Relaxed structures from a DFT study of Ta at the Σ9 (114)[1-10] symmetric tilt grain boundary in bcc Mo

They can include metastable forms and reference structures, such as a clean host or a free molecule. Learned potentials proposed many of the starting structures, and made any amorphous part.

A periodic cell (Mo143Ta), relaxed in r2SCAN with the first 20 atoms held:
144
Lattice="8.9117 0 0 0 9.4523 0 0 0 27.2938" pbc="T T T"
Mo 1.114 3.699 0.082
Mo 5.57 3.699 0.082
Mo 3.342 8.425 0.082
Mo 7.798 8.425 0.082
Mo 1.114 1.07 0.304
Mo 5.57 1.07 0.304
Mo 3.342 5.796 0.304
Mo 7.798 5.796 0.304
Mo 3.342 3.192 1.466
Mo 7.798 3.192 1.466
Mo 1.114 7.918 1.466
Mo 5.57 7.918 1.466
Mo 3.342 0.528 25.355
Mo 7.798 0.528 25.355
Mo 1.114 5.255 25.355
Mo 5.57 5.255 25.355
Mo 3.342 3.078 26.033
Mo 7.798 3.078 26.033
Mo 1.114 7.804 26.033
Mo 5.57 7.804 26.033
Mo 3.341 0.625 2.09
Mo 7.796 0.625 2.09
Mo 1.113 5.351 2.089
Mo 5.569 5.351 2.089
Mo 1.114 2.662 2.862
Mo 5.569 2.662 2.862
Mo 3.342 7.387 2.862
Mo 7.797 7.387 2.862
Mo 1.113 0.061 3.556
Mo 5.568 0.061 3.557
Mo 3.341 4.787 3.559
Mo 7.796 4.787 3.559
Mo 3.339 2.131 4.35
Mo 7.795 2.131 4.35
Mo 1.111 6.856 4.35
Mo 5.567 6.856 4.35
Mo 1.111 4.255 5.051
Mo 5.567 4.255 5.051
Mo 3.339 8.98 5.05
Mo 7.795 8.981 5.05
Mo 1.111 1.625 5.814
Mo 5.566 1.625 5.814
Mo 3.338 6.35 5.815
Mo 7.795 6.35 5.815
Mo 3.338 3.735 6.53
Mo 7.794 3.735 6.53
Mo 1.11 8.461 6.525
Mo 5.565 8.462 6.527
Mo 3.336 1.091 7.32
Mo 7.793 1.091 7.32
Mo 1.109 5.814 7.323
Mo 5.565 5.816 7.322
Mo 1.108 3.205 8.028
Mo 5.564 3.204 8.028
Mo 3.336 7.93 8.027
Mo 7.792 7.93 8.027
Mo 1.107 0.582 8.779
Mo 5.563 0.579 8.779
Mo 3.335 5.301 8.787
Mo 7.791 5.301 8.787
Mo 3.335 2.697 9.501
Mo 7.792 2.697 9.501
Mo 1.107 7.42 9.492
Mo 5.563 7.422 9.495
Mo 3.339 0.036 10.277
Mo 7.788 0.036 10.277
Mo 1.107 4.761 10.303
Mo 5.563 4.765 10.291
Mo 1.107 2.158 10.997
Mo 5.563 2.16 10.995
Mo 3.34 6.889 10.996
Mo 7.788 6.889 10.996
Mo 3.344 4.19 11.726
Mo 7.782 4.19 11.726
Mo 1.108 8.905 11.677
Mo 5.563 8.919 11.706
Mo 3.326 1.624 12.379
Mo 7.801 1.623 12.378
Mo 1.108 6.376 12.389
Mo 5.564 6.378 12.381
Mo 1.109 0.932 13.722
Mo 5.564 1.022 13.724
Mo 3.341 5.768 13.738
Mo 7.789 5.768 13.738
Ta 1.106 3.654 13.781
Mo 5.559 3.652 13.895
Mo 3.363 8.381 13.961
Mo 7.758 8.381 13.962
Mo 3.321 1.546 15.107
Mo 7.804 1.545 15.107
Mo 1.107 6.282 15.123
Mo 5.562 6.279 15.119
Mo 3.347 4.112 15.745
Mo 7.778 4.111 15.745
Mo 5.562 8.835 15.744
Mo 1.106 8.818 15.77
Mo 1.107 2.073 16.5
Mo 5.562 2.064 16.502
Mo 3.339 6.791 16.521
Mo 7.786 6.791 16.52
Mo 1.107 4.663 17.2
Mo 5.563 4.665 17.205
Mo 3.337 9.396 17.209
Mo 7.788 9.396 17.209
Mo 3.337 2.598 18
Mo 7.791 2.598 18
Mo 1.108 7.324 18.007
Mo 5.564 7.323 18.005
Mo 1.108 0.48 18.7
Mo 5.564 0.475 18.701
Mo 3.334 5.2 18.707
Mo 7.794 5.199 18.707
Mo 1.109 3.1 19.464
Mo 5.565 3.1 19.462
Mo 3.336 7.828 19.468
Mo 7.794 7.828 19.468
Mo 3.338 0.99 20.178
Mo 7.793 0.99 20.178
Mo 1.11 5.713 20.178
Mo 5.565 5.714 20.177
Mo 3.338 3.633 20.973
Mo 7.795 3.633 20.973
Mo 1.111 8.36 20.975
Mo 5.566 8.361 20.974
Mo 1.111 1.519 21.679
Mo 5.567 1.519 21.679
Mo 3.339 6.246 21.682
Mo 7.794 6.246 21.682
Mo 1.112 4.143 22.432
Mo 5.568 4.142 22.432
Mo 3.34 8.87 22.432
Mo 7.795 8.87 22.432
Mo 3.34 2.022 23.149
Mo 7.796 2.022 23.149
Mo 1.112 6.748 23.149
Mo 5.567 6.748 23.149
Mo 3.341 4.682 23.939
Mo 7.797 4.682 23.938
Mo 1.113 9.408 23.94
Mo 5.569 9.408 23.938
Mo 1.114 2.558 24.648
Mo 5.57 2.558 24.649
Mo 3.342 7.284 24.65
Mo 7.798 7.284 24.65

A periodic cell (Mo143Ta), relaxed in r2SCAN with the first 20 atoms held:
144
Lattice="8.9117 0 0 0 9.4523 0 0 0 27.2938" pbc="T T T"
Mo 1.114 3.699 0.082
Mo 5.57 3.699 0.082
Mo 3.342 8.425 0.082
Mo 7.798 8.425 0.082
Mo 1.114 1.07 0.304
Mo 5.57 1.07 0.304
Mo 3.342 5.796 0.304
Mo 7.798 5.796 0.304
Mo 3.342 3.192 1.466
Mo 7.798 3.192 1.466
Mo 1.114 7.918 1.466
Mo 5.57 7.918 1.466
Mo 3.342 0.528 25.355
Mo 7.798 0.528 25.355
Mo 1.114 5.255 25.355
Mo 5.57 5.255 25.355
Mo 3.342 3.078 26.033
Mo 7.798 3.078 26.033
Mo 1.114 7.804 26.033
Mo 5.57 7.804 26.033
Mo 3.342 0.626 2.089
Mo 7.798 0.627 2.089
Mo 1.114 5.353 2.092
Mo 5.57 5.353 2.09
Mo 1.115 2.665 2.86
Mo 5.571 2.664 2.861
Mo 3.344 7.391 2.862
Mo 7.799 7.391 2.863
Mo 1.115 0.065 3.56
Mo 5.571 0.065 3.558
Mo 3.343 4.791 3.555
Mo 7.799 4.791 3.555
Mo 1.115 6.861 4.347
Mo 5.57 6.862 4.35
Mo 3.342 2.135 4.35
Mo 7.799 2.135 4.35
Mo 1.115 4.26 5.052
Mo 5.571 4.26 5.053
Mo 3.342 8.987 5.052
Mo 7.8 8.987 5.052
Mo 1.115 1.634 5.809
Mo 5.571 1.632 5.816
Mo 3.341 6.359 5.815
Mo 7.8 6.359 5.815
Mo 3.341 3.744 6.524
Mo 7.8 3.744 6.524
Mo 1.115 8.472 6.534
Mo 5.571 8.468 6.529
Mo 3.345 1.098 7.318
Mo 7.794 1.097 7.319
Mo 1.114 5.828 7.314
Mo 5.57 5.824 7.321
Mo 1.114 3.209 8.035
Mo 5.57 3.211 8.031
Mo 3.344 7.937 8.029
Mo 7.795 7.937 8.029
Mo 1.113 0.576 8.767
Mo 5.569 0.583 8.784
Mo 3.344 5.316 8.779
Mo 7.794 5.316 8.779
Mo 3.355 2.711 9.492
Mo 7.784 2.711 9.492
Mo 1.114 7.428 9.501
Mo 5.57 7.433 9.502
Mo 3.341 0.049 10.289
Mo 7.799 0.049 10.289
Mo 1.114 4.811 10.271
Mo 5.57 4.782 10.283
Ta 1.115 2.186 11.041
Mo 5.571 2.174 11.001
Mo 3.347 6.903 11.004
Mo 7.795 6.903 11.004
Mo 3.349 4.201 11.704
Mo 7.792 4.201 11.704
Mo 1.115 8.916 11.713
Mo 5.571 8.916 11.71
Mo 3.384 1.641 12.407
Mo 7.759 1.642 12.408
Mo 1.116 6.379 12.39
Mo 5.572 6.367 12.387
Mo 1.116 1.006 13.739
Mo 5.572 1.012 13.737
Mo 3.344 5.739 13.73
Mo 7.8 5.739 13.73
Mo 3.346 8.37 13.943
Mo 7.788 8.37 13.943
Mo 1.111 3.645 13.956
Mo 5.567 3.654 13.97
Mo 3.335 1.53 15.127
Mo 7.803 1.529 15.128
Mo 1.113 6.255 15.115
Mo 5.569 6.257 15.116
Mo 3.341 4.093 15.744
Mo 7.796 4.093 15.743
Mo 1.113 8.818 15.742
Mo 5.568 8.816 15.746
Mo 1.113 2.055 16.523
Mo 5.568 2.052 16.512
Mo 3.34 6.78 16.512
Mo 7.797 6.78 16.512
Mo 1.112 4.656 17.211
Mo 5.568 4.655 17.21
Mo 3.34 9.38 17.212
Mo 7.796 9.38 17.212
Mo 3.341 2.587 18.007
Mo 7.797 2.587 18.007
Mo 1.113 7.312 18.003
Mo 5.569 7.311 18.004
Mo 1.113 0.462 18.704
Mo 5.569 0.461 18.704
Mo 3.341 5.189 18.703
Mo 7.797 5.189 18.703
Mo 1.114 3.091 19.469
Mo 5.57 3.09 19.467
Mo 3.342 7.816 19.466
Mo 7.798 7.816 19.466
Mo 3.342 0.98 20.181
Mo 7.798 0.98 20.181
Mo 1.114 5.706 20.181
Mo 5.57 5.706 20.181
Mo 3.342 3.626 20.976
Mo 7.798 3.626 20.976
Mo 1.114 8.352 20.975
Mo 5.57 8.352 20.975
Mo 1.114 1.512 21.681
Mo 5.57 1.512 21.681
Mo 3.342 6.239 21.68
Mo 7.798 6.239 21.68
Mo 1.115 4.138 22.434
Mo 5.57 4.138 22.433
Mo 3.342 8.864 22.433
Mo 7.798 8.864 22.433
Mo 3.342 2.018 23.151
Mo 7.798 2.018 23.151
Mo 1.114 6.744 23.15
Mo 5.57 6.744 23.15
Mo 3.343 4.679 23.939
Mo 7.799 4.679 23.939
Mo 1.115 9.404 23.938
Mo 5.571 9.405 23.939
Mo 1.115 2.555 24.649
Mo 5.571 2.555 24.65
Mo 3.343 7.282 24.65
Mo 7.799 7.282 24.65

A periodic cell (Mo143Ta), relaxed in r2SCAN with the first 20 atoms held:
144
Lattice="8.9117 0 0 0 9.4523 0 0 0 27.2938" pbc="T T T"
Mo 1.114 3.699 0.082
Mo 5.57 3.699 0.082
Mo 3.342 8.425 0.082
Mo 7.798 8.425 0.082
Mo 1.114 1.07 0.304
Mo 5.57 1.07 0.304
Mo 3.342 5.796 0.304
Mo 7.798 5.796 0.304
Mo 3.342 3.192 1.466
Mo 7.798 3.192 1.466
Mo 1.114 7.918 1.466
Mo 5.57 7.918 1.466
Mo 3.342 0.528 25.355
Mo 7.798 0.528 25.355
Mo 1.114 5.255 25.355
Mo 5.57 5.255 25.355
Mo 3.342 3.078 26.033
Mo 7.798 3.078 26.033
Mo 1.114 7.804 26.033
Mo 5.57 7.804 26.033
Mo 3.342 0.626 2.089
Mo 7.798 0.625 2.089
Mo 1.114 5.352 2.089
Mo 5.57 5.352 2.089
Mo 1.115 2.662 2.862
Mo 5.571 2.663 2.862
Mo 3.343 7.389 2.862
Mo 7.799 7.389 2.862
Mo 1.115 0.062 3.557
Mo 5.571 0.062 3.557
Mo 3.343 4.789 3.557
Mo 7.799 4.789 3.557
Mo 3.343 2.132 4.35
Mo 7.798 2.132 4.35
Mo 1.115 6.858 4.35
Mo 5.571 6.858 4.351
Mo 1.115 4.257 5.05
Mo 5.571 4.257 5.05
Mo 3.343 8.983 5.05
Mo 7.799 8.983 5.05
Mo 1.115 1.627 5.814
Mo 5.571 1.627 5.814
Mo 3.343 6.353 5.815
Mo 7.799 6.353 5.815
Mo 3.343 3.737 6.527
Mo 7.799 3.737 6.527
Mo 1.115 8.463 6.527
Mo 5.571 8.463 6.527
Mo 3.343 1.093 7.32
Mo 7.798 1.093 7.32
Mo 1.114 5.818 7.321
Mo 5.57 5.818 7.322
Mo 1.114 3.207 8.025
Mo 5.57 3.206 8.028
Mo 3.342 7.932 8.027
Mo 7.798 7.932 8.027
Mo 1.113 0.58 8.78
Mo 5.569 0.58 8.78
Mo 3.342 5.306 8.782
Mo 7.797 5.306 8.782
Mo 3.343 2.701 9.497
Mo 7.798 2.701 9.497
Mo 1.114 7.425 9.497
Mo 5.57 7.426 9.497
Mo 3.342 0.04 10.282
Mo 7.798 0.04 10.282
Mo 1.114 4.767 10.286
Mo 5.57 4.766 10.29
Mo 1.115 2.167 10.989
Mo 5.571 2.162 10.999
Mo 3.343 6.891 10.998
Mo 7.799 6.891 10.998
Mo 3.344 4.193 11.71
Mo 7.798 4.193 11.71
Mo 1.115 8.916 11.704
Mo 5.571 8.918 11.702
Mo 3.337 1.641 12.372
Mo 7.807 1.641 12.372
Mo 1.116 6.367 12.38
Mo 5.572 6.372 12.381
Mo 1.117 1.007 13.718
Mo 5.572 1.014 13.725
Mo 3.347 5.747 13.729
Mo 7.798 5.748 13.729
Mo 1.111 3.651 13.925
Mo 5.568 3.656 13.891
Mo 3.347 8.376 13.934
Mo 7.788 8.377 13.936
Mo 3.374 1.534 15.093
Mo 7.765 1.534 15.093
Mo 1.114 6.271 15.107
Mo 5.569 6.27 15.111
Mo 3.348 4.106 15.739
Mo 7.789 4.106 15.738
Mo 1.113 8.82 15.737
Mo 5.569 8.821 15.742
Ta 1.113 2.071 16.482
Mo 5.569 2.063 16.51
Mo 3.345 6.793 16.508
Mo 7.793 6.792 16.507
Mo 1.113 4.698 17.219
Mo 5.569 4.668 17.203
Mo 3.341 9.391 17.206
Mo 7.796 9.391 17.206
Mo 3.356 2.6 18.009
Mo 7.783 2.6 18.008
Mo 1.113 7.314 17.999
Mo 5.569 7.319 18.001
Mo 1.113 0.46 18.719
Mo 5.569 0.467 18.702
Mo 3.345 5.2 18.704
Mo 7.794 5.2 18.704
Mo 1.114 3.097 19.46
Mo 5.57 3.097 19.462
Mo 3.344 7.822 19.466
Mo 7.795 7.822 19.465
Mo 3.345 0.986 20.182
Mo 7.794 0.986 20.182
Mo 1.114 5.715 20.185
Mo 5.57 5.711 20.178
Mo 3.341 3.633 20.977
Mo 7.8 3.633 20.977
Mo 1.114 8.36 20.968
Mo 5.57 8.357 20.973
Mo 1.114 1.521 21.684
Mo 5.57 1.518 21.679
Mo 3.341 6.245 21.679
Mo 7.799 6.245 21.679
Mo 1.115 4.142 22.432
Mo 5.57 4.142 22.431
Mo 3.341 8.869 22.431
Mo 7.799 8.869 22.431
Mo 7.798 2.021 23.15
Mo 3.341 2.021 23.15
Mo 1.114 6.746 23.152
Mo 5.57 6.748 23.15
Mo 3.342 4.681 23.941
Mo 7.799 4.681 23.941
Mo 1.115 9.407 23.936
Mo 5.571 9.407 23.938
Mo 3.343 7.284 24.648
Mo 7.798 7.284 24.648
Mo 1.115 2.557 24.651
Mo 5.571 2.557 24.65

A periodic cell (Mo143Ta), relaxed in r2SCAN with the first 20 atoms held:
144
Lattice="8.9117 0 0 0 9.4523 0 0 0 27.2938" pbc="T T T"
Mo 1.114 3.699 0.082
Mo 5.57 3.699 0.082
Mo 3.342 8.425 0.082
Mo 7.798 8.425 0.082
Mo 1.114 1.07 0.304
Mo 5.57 1.07 0.304
Mo 3.342 5.796 0.304
Mo 7.798 5.796 0.304
Mo 3.342 3.192 1.466
Mo 7.798 3.192 1.466
Mo 1.114 7.918 1.466
Mo 5.57 7.918 1.466
Mo 3.342 0.528 25.355
Mo 7.798 0.528 25.355
Mo 1.114 5.255 25.355
Mo 5.57 5.255 25.355
Mo 3.342 3.078 26.033
Mo 7.798 3.078 26.033
Mo 1.114 7.804 26.033
Mo 5.57 7.804 26.033
Mo 3.342 0.628 2.089
Mo 7.798 0.628 2.089
Mo 1.114 5.354 2.089
Mo 5.571 5.354 2.089
Mo 1.115 2.666 2.862
Mo 5.571 2.666 2.862
Mo 3.344 7.392 2.862
Mo 7.799 7.392 2.862
Mo 1.115 0.066 3.557
Mo 5.571 0.066 3.557
Mo 3.344 4.793 3.558
Mo 7.799 4.793 3.558
Mo 3.343 2.137 4.351
Mo 7.799 2.137 4.351
Mo 1.115 6.863 4.351
Mo 5.571 6.862 4.351
Mo 1.115 4.262 5.051
Mo 5.571 4.262 5.051
Mo 3.343 8.988 5.05
Mo 7.799 8.988 5.051
Mo 1.115 1.634 5.814
Mo 5.571 1.634 5.814
Mo 3.343 6.359 5.815
Mo 7.799 6.359 5.816
Mo 3.343 3.744 6.529
Mo 7.799 3.744 6.53
Mo 1.115 8.471 6.527
Mo 5.571 8.471 6.527
Mo 3.343 1.101 7.321
Mo 7.798 1.102 7.322
Mo 1.115 5.826 7.323
Mo 5.571 5.826 7.323
Mo 1.114 3.216 8.029
Mo 5.571 3.216 8.029
Mo 3.342 7.941 8.027
Mo 7.798 7.942 8.027
Mo 1.114 0.592 8.779
Mo 5.57 0.592 8.779
Mo 3.342 5.314 8.783
Mo 7.798 5.314 8.785
Mo 3.343 2.711 9.502
Mo 7.799 2.711 9.504
Mo 1.115 7.437 9.495
Mo 5.57 7.438 9.495
Mo 3.343 0.052 10.282
Mo 7.799 0.055 10.283
Mo 1.113 4.777 10.291
Mo 5.572 4.777 10.291
Mo 1.114 2.175 10.998
Mo 5.573 2.175 10.998
Mo 3.344 6.902 10.995
Mo 7.8 6.909 10.993
Mo 3.343 4.204 11.713
Mo 7.799 4.205 11.72
Mo 1.119 8.934 11.696
Mo 5.567 8.934 11.696
Mo 3.344 1.651 12.385
Mo 7.8 1.655 12.39
Mo 1.128 6.388 12.377
Mo 5.561 6.388 12.377
Mo 1.128 1.016 13.722
Mo 5.56 1.016 13.722
Mo 3.344 5.762 13.73
Mo 7.8 5.811 13.693
Mo 1.137 3.657 13.904
Mo 5.542 3.657 13.902
Mo 3.34 8.381 13.949
Mo 7.796 8.408 13.974
Mo 3.342 1.534 15.115
Mo 7.797 1.473 15.104
Mo 1.11 6.269 15.11
Mo 5.572 6.269 15.111
Mo 3.341 4.099 15.734
Ta 7.796 4.083 15.687
Mo 1.122 8.818 15.746
Mo 5.559 8.818 15.746
Mo 1.115 2.049 16.508
Mo 5.566 2.048 16.508
Mo 3.341 6.782 16.515
Mo 7.797 6.782 16.52
Mo 1.126 4.657 17.215
Mo 5.555 4.657 17.215
Mo 3.341 9.381 17.21
Mo 7.796 9.375 17.213
Mo 3.341 2.581 18.004
Mo 7.797 2.578 18.006
Mo 1.116 7.312 18.004
Mo 5.567 7.312 18.004
Mo 1.115 0.46 18.704
Mo 5.567 0.46 18.704
Mo 3.341 5.187 18.699
Mo 7.797 5.185 18.697
Mo 1.117 3.091 19.465
Mo 5.567 3.091 19.465
Mo 3.342 7.815 19.468
Mo 7.798 7.816 19.47
Mo 3.342 0.979 20.18
Mo 7.798 0.981 20.177
Mo 1.113 5.706 20.184
Mo 5.571 5.706 20.184
Mo 3.342 3.625 20.973
Mo 7.798 3.626 20.975
Mo 1.114 8.352 20.973
Mo 5.571 8.352 20.973
Mo 1.114 1.512 21.679
Mo 5.57 1.512 21.679
Mo 3.342 6.237 21.677
Mo 7.798 6.237 21.678
Mo 1.114 4.137 22.432
Mo 5.571 4.138 22.432
Mo 3.342 8.864 22.433
Mo 7.798 8.863 22.434
Mo 3.342 2.018 23.149
Mo 7.798 2.018 23.149
Mo 1.113 6.743 23.152
Mo 5.57 6.743 23.152
Mo 3.343 4.678 23.939
Mo 7.799 4.678 23.939
Mo 1.115 9.404 23.938
Mo 5.571 9.405 23.938
Mo 1.115 2.555 24.65
Mo 5.571 2.555 24.65
Mo 3.343 7.281 24.649
Mo 7.799 7.281 24.647

A periodic cell (Mo143Ta), relaxed in r2SCAN with the first 20 atoms held:
144
Lattice="8.9117 0 0 0 9.4523 0 0 0 27.2938" pbc="T T T"
Mo 1.114 3.699 0.082
Mo 5.57 3.699 0.082
Mo 3.342 8.425 0.082
Mo 7.798 8.425 0.082
Mo 1.114 1.07 0.304
Mo 5.57 1.07 0.304
Mo 3.342 5.796 0.304
Mo 7.798 5.796 0.304
Mo 3.342 3.192 1.466
Mo 7.798 3.192 1.466
Mo 1.114 7.918 1.466
Mo 5.57 7.918 1.466
Mo 3.342 0.528 25.355
Mo 7.798 0.528 25.355
Mo 1.114 5.255 25.355
Mo 5.57 5.255 25.355
Mo 3.342 3.078 26.033
Mo 7.798 3.078 26.033
Mo 1.114 7.804 26.033
Mo 5.57 7.804 26.033
Mo 3.342 0.617 2.087
Mo 7.797 0.617 2.088
Mo 1.113 5.342 2.091
Mo 5.57 5.342 2.091
Mo 1.115 2.647 2.859
Mo 5.57 2.647 2.86
Mo 3.342 7.373 2.862
Mo 7.798 7.373 2.861
Mo 1.115 0.042 3.559
Mo 5.571 0.042 3.559
Mo 3.342 4.769 3.558
Mo 7.798 4.769 3.559
Mo 3.342 2.107 4.344
Mo 7.798 2.106 4.347
Mo 1.115 6.833 4.347
Mo 5.57 6.833 4.347
Mo 1.116 4.226 5.049
Mo 5.57 4.226 5.049
Mo 3.343 8.954 5.045
Mo 7.799 8.953 5.049
Mo 1.116 1.591 5.812
Mo 5.569 1.591 5.812
Mo 3.343 6.316 5.817
Mo 7.798 6.314 5.816
Mo 3.342 3.7 6.524
Mo 7.798 3.696 6.527
Mo 1.111 8.423 6.526
Mo 5.573 8.423 6.526
Mo 7.798 1.048 7.315
Mo 3.342 1.051 7.307
Mo 1.112 5.772 7.316
Mo 5.571 5.772 7.315
Mo 1.11 3.157 8.026
Mo 5.573 3.157 8.026
Mo 3.342 7.878 8.013
Mo 7.798 7.879 8.024
Mo 1.095 0.525 8.784
Mo 5.587 0.525 8.784
Mo 3.341 5.24 8.79
Mo 7.797 5.244 8.793
Mo 3.342 2.65 9.493
Mo 7.798 2.643 9.498
Mo 1.111 7.36 9.498
Mo 5.571 7.36 9.498
Mo 1.109 4.702 10.285
Mo 5.574 4.701 10.285
Ta 3.342 9.43 10.281
Mo 7.798 9.433 10.286
Mo 1.115 2.103 10.991
Mo 5.569 2.103 10.991
Mo 3.341 6.793 10.988
Mo 7.798 6.819 10.98
Mo 3.343 4.138 11.75
Mo 7.799 4.133 11.756
Mo 1.099 8.851 11.772
Mo 5.586 8.851 11.772
Mo 3.343 1.587 12.412
Mo 7.799 1.571 12.386
Mo 1.113 6.282 12.384
Mo 5.573 6.282 12.384
Mo 3.341 8.393 13.512
Mo 7.797 8.394 13.503
Mo 1.103 3.665 13.583
Mo 5.577 3.664 13.583
Mo 1.116 1.03 13.774
Mo 5.574 1.03 13.774
Mo 3.345 5.753 13.767
Mo 7.801 5.759 13.762
Mo 3.344 1.62 15.127
Mo 7.8 1.616 15.12
Mo 1.118 6.354 15.113
Mo 5.57 6.354 15.113
Mo 3.343 4.167 15.777
Mo 7.799 4.167 15.773
Mo 1.115 8.894 15.788
Mo 5.571 8.894 15.788
Mo 1.114 2.13 16.501
Mo 5.571 2.13 16.501
Mo 3.342 6.858 16.494
Mo 7.798 6.857 16.492
Mo 3.342 0 17.209
Mo 7.798 0 17.208
Mo 1.114 4.727 17.199
Mo 5.57 4.727 17.199
Mo 3.342 2.658 18
Mo 7.799 2.658 17.998
Mo 1.115 7.383 17.999
Mo 5.571 7.383 17.999
Mo 1.114 0.528 18.716
Mo 5.571 0.528 18.716
Mo 3.342 5.254 18.711
Mo 7.798 5.254 18.71
Mo 1.114 3.146 19.464
Mo 5.571 3.146 19.464
Mo 3.342 7.871 19.463
Mo 7.798 7.87 19.462
Mo 3.342 1.03 20.173
Mo 7.798 1.029 20.173
Mo 1.114 5.755 20.171
Mo 5.57 5.755 20.171
Mo 3.343 3.669 20.973
Mo 7.799 3.669 20.972
Mo 1.115 8.395 20.974
Mo 5.571 8.395 20.974
Mo 1.115 1.553 21.682
Mo 5.571 1.553 21.682
Mo 3.343 6.278 21.68
Mo 7.798 6.278 21.68
Mo 1.114 4.17 22.43
Mo 5.571 4.17 22.43
Mo 3.342 8.895 22.431
Mo 7.798 8.895 22.43
Mo 3.342 2.042 23.148
Mo 7.798 2.042 23.147
Mo 1.114 6.768 23.147
Mo 5.57 6.768 23.147
Mo 3.343 4.697 23.94
Mo 7.799 4.697 23.94
Mo 1.115 9.423 23.941
Mo 5.571 9.423 23.941
Mo 3.343 7.294 24.65
Mo 7.799 7.294 24.65
Mo 1.115 2.568 24.65
Mo 5.571 2.568 24.65

A periodic cell (Mo143Ta), relaxed in r2SCAN with the first 20 atoms held:
144
Lattice="8.9117 0 0 0 9.4523 0 0 0 27.2938" pbc="T T T"
Mo 1.114 3.699 0.082
Mo 5.57 3.699 0.082
Mo 3.342 8.425 0.082
Mo 7.798 8.425 0.082
Mo 1.114 1.07 0.304
Mo 5.57 1.07 0.304
Mo 3.342 5.796 0.304
Mo 7.798 5.796 0.304
Mo 3.342 3.192 1.466
Mo 7.798 3.192 1.466
Mo 1.114 7.918 1.466
Mo 5.57 7.918 1.466
Mo 3.342 0.528 25.355
Mo 7.798 0.528 25.355
Mo 1.114 5.255 25.355
Mo 5.57 5.255 25.355
Mo 3.342 3.078 26.033
Mo 7.798 3.078 26.033
Mo 1.114 7.804 26.033
Mo 5.57 7.804 26.033
Mo 3.343 0.627 2.088
Mo 7.799 0.628 2.088
Mo 1.115 5.354 2.089
Mo 5.571 5.354 2.089
Mo 1.116 2.666 2.862
Mo 5.571 2.666 2.862
Mo 3.344 7.392 2.862
Mo 7.8 7.392 2.862
Mo 1.116 0.066 3.557
Mo 5.572 0.067 3.557
Mo 3.344 4.793 3.557
Mo 7.8 4.793 3.557
Mo 3.343 2.136 4.351
Mo 7.799 2.136 4.351
Mo 1.115 6.863 4.35
Mo 5.571 6.863 4.35
Mo 1.116 4.262 5.05
Mo 5.571 4.262 5.05
Mo 3.344 8.989 5.05
Mo 7.799 8.989 5.05
Mo 1.116 1.633 5.815
Mo 5.571 1.633 5.815
Mo 3.344 6.36 5.813
Mo 7.799 6.36 5.813
Mo 3.343 3.744 6.527
Mo 7.799 3.744 6.527
Mo 1.115 8.471 6.528
Mo 5.571 8.471 6.528
Mo 3.343 1.101 7.322
Mo 7.799 1.101 7.322
Mo 1.115 5.828 7.32
Mo 5.571 5.827 7.32
Mo 1.115 3.215 8.027
Mo 5.571 3.215 8.027
Mo 3.343 7.942 8.026
Mo 7.798 7.942 8.026
Mo 1.114 0.59 8.782
Mo 5.57 0.59 8.782
Mo 3.342 5.316 8.778
Mo 7.798 5.316 8.778
Mo 3.343 2.711 9.498
Mo 7.799 2.711 9.498
Mo 1.115 7.439 9.496
Mo 5.571 7.438 9.498
Mo 3.343 0.052 10.288
Mo 7.799 0.052 10.288
Mo 1.115 4.778 10.28
Mo 5.571 4.778 10.282
Mo 1.116 2.179 11
Mo 5.572 2.178 11.001
Mo 3.345 6.903 10.993
Mo 7.799 6.903 10.993
Mo 3.345 4.205 11.699
Mo 7.799 4.205 11.699
Mo 1.116 8.93 11.705
Mo 5.571 8.93 11.707
Mo 3.344 1.657 12.384
Mo 7.802 1.657 12.384
Mo 1.117 6.379 12.371
Mo 5.572 6.376 12.378
Mo 1.117 1.025 13.721
Mo 5.573 1.027 13.726
Mo 3.347 5.757 13.716
Mo 7.798 5.757 13.716
Mo 3.348 8.389 13.932
Mo 7.789 8.389 13.931
Mo 1.113 3.664 13.985
Mo 5.569 3.66 13.984
Mo 3.345 1.524 15.108
Mo 7.795 1.525 15.108
Mo 1.114 6.282 15.081
Mo 5.57 6.267 15.107
Mo 3.357 4.089 15.713
Mo 7.781 4.089 15.712
Mo 1.113 8.828 15.738
Mo 5.569 8.822 15.732
Mo 1.113 2.02 16.505
Mo 5.569 2.048 16.514
Mo 3.341 6.783 16.505
Mo 7.798 6.783 16.505
Ta 1.113 4.653 17.208
Mo 5.569 4.656 17.204
Mo 3.346 9.379 17.206
Mo 7.792 9.379 17.206
Mo 3.344 2.581 17.999
Mo 7.796 2.58 17.999
Mo 1.114 7.323 18.003
Mo 5.57 7.316 17.998
Mo 1.114 0.455 18.704
Mo 5.57 0.459 18.701
Mo 3.36 5.191 18.71
Mo 7.779 5.191 18.709
Mo 1.114 3.083 19.477
Mo 5.57 3.085 19.466
Mo 3.345 7.816 19.465
Mo 7.795 7.816 19.465
Mo 3.344 0.977 20.179
Mo 7.796 0.977 20.179
Mo 1.114 5.708 20.186
Mo 5.57 5.705 20.179
Mo 3.345 3.624 20.974
Mo 7.796 3.624 20.974
Mo 1.115 8.354 20.976
Mo 5.57 8.35 20.973
Mo 1.114 1.512 21.678
Mo 5.57 1.51 21.679
Mo 3.341 6.239 21.683
Mo 7.799 6.239 21.683
Mo 1.115 4.139 22.436
Mo 5.571 4.137 22.431
Mo 3.342 8.864 22.432
Mo 7.799 8.864 22.432
Mo 3.342 2.018 23.149
Mo 7.798 2.017 23.149
Mo 5.57 6.743 23.149
Mo 1.114 6.744 23.152
Mo 3.343 4.678 23.938
Mo 7.799 4.678 23.938
Mo 1.115 9.404 23.94
Mo 5.571 9.404 23.939
Mo 1.115 2.555 24.648
Mo 5.571 2.555 24.649
Mo 3.343 7.281 24.651
Mo 7.799 7.282 24.651
